Relaxed crystal structures

Rb (Fm-3m), relaxed in r2SCAN:
{"group": "Fm-3m", "cell": {"a": 7.251}, "sites": [["Rb", "4a", 0, 0, 0]]}

CsRbPt (Pnma), relaxed in r2SCAN:
{"group": "Pnma", "cell": {"a": 8.577, "b": 5.281, "c": 10.049}, "sites": [["Cs", "4c", 0.0237, 0.25, 0.6756], ["Rb", "4c", 0.1483, 0.25, 0.0745], ["Pt", "4c", 0.7569, 0.25, 0.1094]]}

Cs2Pt (Pnma), relaxed in r2SCAN:
{"group": "Pnma", "cell": {"a": 8.616, "b": 5.386, "c": 10.308}, "sites": [["Cs", "4c", 0.0243, 0.25, 0.6741], ["Cs", "4c", 0.1498, 0.25, 0.0737], ["Pt", "4c", 0.7497, 0.25, 0.1097]]}

Cs5Rb3Pt4 (Pm), relaxed in r2SCAN:
{"group": "Pm", "cell": {"a": 8.591, "b": 5.305, "c": 10.112, "beta": 90.36}, "sites": [["Cs", "1a", 0.024, 0, 0.675], ["Cs", "1b", 0.4773, 0.5, 0.1741], ["Cs", "1b", 0.9738, 0.5, 0.3274], ["Cs", "1a", 0.5224, 0, 0.8207], ["Cs", "1a", 0.1495, 0, 0.0738], ["Rb", "1b", 0.3519, 0.5, 0.5728], ["Rb", "1b", 0.8492, 0.5, 0.9239], ["Rb", "1a", 0.6462, 0, 0.4253], ["Pt", "1a", 0.7516, 0, 0.1086], ["Pt", "1b", 0.7429, 0.5, 0.6079], ["Pt", "1b", 0.2417, 0.5, 0.8861], ["Pt", "1a", 0.255, 0, 0.3919]]}

Cs2Rb2PtAg2 (I212121), relaxed in r2SCAN:
{"group": "I2_12_12_1", "cell": {"a": 10.544, "b": 10.459, "c": 10.781}, "sites": [["Cs", "8d", 0.0708, 0.0661, 0.0888], ["Rb", "8d", 0.3132, 0.3147, 0.3402], ["Ag", "4a", 0.4019, 0, 0.25], ["Ag", "4b", 0.25, 0.3714, 0], ["Pt", "4c", 0, 0.25, 0.379]]}

RbSn (P42/n), relaxed in r2SCAN:
{"group": "P4_2/n", "origin": 1, "cell": {"a": 9.556, "c": 7.768}, "sites": [["Rb", "8g", 0.2823, 0.0289, 0.6069], ["Sn", "8g", 0.1566, 0.0226, 0.1281]]}

RbSn (P-43m), relaxed in r2SCAN:
{"group": "P-43m", "cell": {"a": 7.207}, "sites": [["Rb", "4e", 0.7009, 0.7009, 0.7009], ["Sn", "4e", 0.1461, 0.1461, 0.1461]]}

CsRbSn2 (C2/c), relaxed in r2SCAN:
{"group": "C2/c", "cell": {"a": 15.386, "b": 7.756, "c": 14.138, "beta": 117.24}, "sites": [["Cs", "8f", 0.359, 0.6783, 0.3547], ["Rb", "8f", 0.6412, 0.9204, 0.4586], ["Sn", "8f", 0.434, 0.1845, 0.3035], ["Sn", "8f", 0.5884, 0.4445, 0.3547]]}
